Relaxed point defects in ZrHfC2 (R-3m)

Each is one defect in a periodic cell, named by the atoms that it adds and removes. Nearby atoms may have rearranged, and its site needn't be the most stable one. Unless it was free, the lattice is the bulk crystal's, which may come from another functional.

Cu in place of one Hf atom (C32CuHf15Zr16), relaxed in r2SCAN:
64
Lattice="6.6127 -3.8178 -5.3993 0 7.6357 -5.3993 6.6127 3.8178 5.3993" pbc="T T T"
C 6.613 1.908 -9.426
C 4.959 4.773 -9.426
C 8.266 4.773 -9.426
Hf 4.959 2.863 -8.095
Hf 8.266 2.863 -8.095
Hf 6.613 5.727 -8.095
C 6.613 3.818 -6.752
Zr 4.958 -0.952 -5.399
Zr 3.306 1.909 -5.399
Zr 6.613 1.921 -5.378
Zr 1.654 4.77 -5.399
Zr 4.97 4.766 -5.378
Zr 8.255 4.766 -5.378
C 4.922 2.842 -4.053
C 8.303 2.842 -4.053
C 6.613 5.77 -4.053
C 3.305 -0.002 -4.03
C 6.613 0.012 -4.023
C 9.92 -0.002 -4.03
C 1.651 2.863 -4.03
C 11.574 2.863 -4.03
C 3.317 5.721 -4.023
C 9.908 5.721 -4.023
C 4.959 8.592 -4.03
C 8.267 8.592 -4.03
Hf 3.306 -1.909 -2.7
Hf 4.968 0.969 -2.7
Hf 8.258 0.969 -2.7
Hf 0 3.818 -2.7
Hf 3.323 3.818 -2.7
Cu 6.613 3.818 -2.7
Hf 9.903 3.818 -2.7
Hf 4.968 6.667 -2.7
Hf 8.258 6.667 -2.7
C 4.959 -0.956 -1.369
C 8.267 -0.956 -1.369
C 3.317 1.915 -1.376
C 9.908 1.915 -1.376
C 1.651 4.772 -1.369
C 11.574 4.772 -1.369
C 3.305 7.637 -1.369
C 6.613 7.623 -1.376
C 9.92 7.637 -1.369
C 6.613 1.866 -1.347
C 4.922 4.794 -1.347
C 8.303 4.794 -1.347
Zr 0 0 0
Zr 3.309 0 0
Zr 6.613 0 0
Zr 9.917 0 0
Zr 1.654 2.865 0
Zr 4.97 2.869 -0.021
Zr 8.255 2.869 -0.021
Zr 3.306 5.727 0
Zr 6.613 5.715 -0.021
Zr 4.958 8.588 0
C 6.613 3.818 1.353
Hf 3.306 1.909 2.7
Hf 6.613 1.909 2.696
Hf 4.959 4.772 2.696
Hf 8.266 4.772 2.696
C 4.959 2.863 4.027
C 8.266 2.863 4.027
C 6.613 5.727 4.027

Cu in place of one Zr atom (C32CuHf16Zr15), relaxed in r2SCAN:
64
Lattice="6.6127 -3.8178 -5.3993 0 7.6357 -5.3993 6.6127 3.8178 5.3993" pbc="T T T"
C 6.613 1.881 -9.402
C 4.935 4.786 -9.402
C 8.29 4.786 -9.402
Hf 4.972 2.871 -8.115
Hf 8.253 2.871 -8.115
Hf 6.613 5.712 -8.115
C 6.613 3.818 -6.783
Zr 4.974 -0.98 -5.399
Zr 3.306 1.909 -5.399
Zr 6.613 1.905 -5.401
Zr 1.639 4.797 -5.399
Zr 4.956 4.774 -5.401
Zr 8.269 4.774 -5.401
C 3.307 -0.002 -4.03
C 6.613 -0.017 -4.033
C 9.918 -0.002 -4.03
C 1.652 2.865 -4.03
C 4.957 2.862 -4.029
C 8.268 2.862 -4.029
C 11.573 2.865 -4.03
C 3.292 5.735 -4.033
C 6.613 5.729 -4.029
C 9.933 5.735 -4.033
C 4.958 8.59 -4.03
C 8.268 8.59 -4.03
Hf 3.306 -1.909 -2.7
Hf 4.957 0.951 -2.7
Hf 8.268 0.951 -2.7
Hf 0 3.818 -2.7
Hf 3.302 3.818 -2.7
Hf 6.613 3.818 -2.7
Hf 9.923 3.818 -2.7
Hf 4.957 6.685 -2.7
Hf 8.268 6.685 -2.7
C 4.958 -0.954 -1.369
C 8.268 -0.954 -1.369
C 3.292 1.901 -1.366
C 6.613 1.906 -1.37
C 9.933 1.901 -1.366
C 1.652 4.771 -1.369
C 4.957 4.774 -1.37
C 8.268 4.774 -1.37
C 11.573 4.771 -1.369
C 3.307 7.637 -1.369
C 9.918 7.637 -1.369
C 6.613 7.652 -1.366
Cu 0 0 0
Zr 3.277 0 0
Zr 6.613 0 0
Zr 9.948 0 0
Zr 1.639 2.838 0
Zr 4.956 2.862 0.001
Zr 8.269 2.862 0.001
Zr 3.306 5.727 0
Zr 6.613 5.73 0.001
Zr 4.974 8.615 0
C 6.613 3.818 1.384
Hf 3.306 1.909 2.7
Hf 6.613 1.923 2.715
Hf 4.972 4.765 2.715
Hf 8.253 4.765 2.715
C 4.935 2.849 4.002
C 8.29 2.849 4.002
C 6.613 5.755 4.002

Cu in place of one C atom (C31CuHf16Zr16), relaxed in r2SCAN:
64
Lattice="6.6127 -3.8178 -5.3993 0 7.6357 -5.3993 6.6127 3.8178 5.3993" pbc="T T T"
Zr 6.613 3.818 -10.793
C 6.613 1.907 -9.429
C 4.958 4.773 -9.429
C 8.268 4.773 -9.429
Cu 6.613 3.818 -6.785
Zr 6.613 1.787 -5.305
Zr 4.854 4.833 -5.305
Zr 8.371 4.833 -5.305
C 3.301 0 -4.029
C 6.613 0.008 -4.031
C 9.925 0 -4.029
C 1.651 2.858 -4.029
C 4.957 2.862 -4.023
C 8.268 2.862 -4.023
C 11.575 2.858 -4.029
C 3.313 5.723 -4.031
C 6.613 5.729 -4.023
C 9.912 5.723 -4.031
C 4.963 8.595 -4.029
C 8.263 8.595 -4.029
Hf 6.613 -1.766 -2.792
Hf 1.777 6.61 -2.792
Hf 11.448 6.61 -2.792
Hf 3.307 -1.91 -2.7
Hf 4.936 0.969 -2.682
Hf 8.289 0.969 -2.682
Hf 0 3.819 -2.7
Hf 3.307 3.79 -2.682
Hf 6.613 3.818 -2.695
Hf 9.918 3.79 -2.682
Hf 4.984 6.694 -2.682
Hf 8.242 6.694 -2.682
C 4.959 -0.949 -1.373
C 8.266 -0.949 -1.373
C 3.306 1.909 -1.37
C 6.613 1.913 -1.364
C 9.919 1.909 -1.37
C 1.658 4.77 -1.373
C 4.963 4.77 -1.364
C 8.262 4.77 -1.364
C 11.568 4.77 -1.373
C 3.311 7.633 -1.373
C 6.613 7.636 -1.37
C 9.914 7.633 -1.373
Zr 3.307 0.025 -0.019
Zr 6.613 0.002 0
Zr 9.918 0.025 -0.019
Zr 1.675 2.852 -0.019
Zr 4.966 2.867 0.006
Zr 8.26 2.867 0.006
Zr 11.55 2.852 -0.019
Zr 3.308 5.726 0
Zr 6.613 5.72 0.006
Zr 9.918 5.726 0
Zr 4.981 8.577 -0.019
Zr 8.245 8.577 -0.019
C 6.613 3.818 1.372
Hf 3.305 1.908 2.699
Hf 6.613 1.917 2.696
Hf 4.966 4.768 2.696
Hf 8.259 4.768 2.696
C 4.962 2.865 4.026
C 8.264 2.865 4.026
C 6.613 5.724 4.026
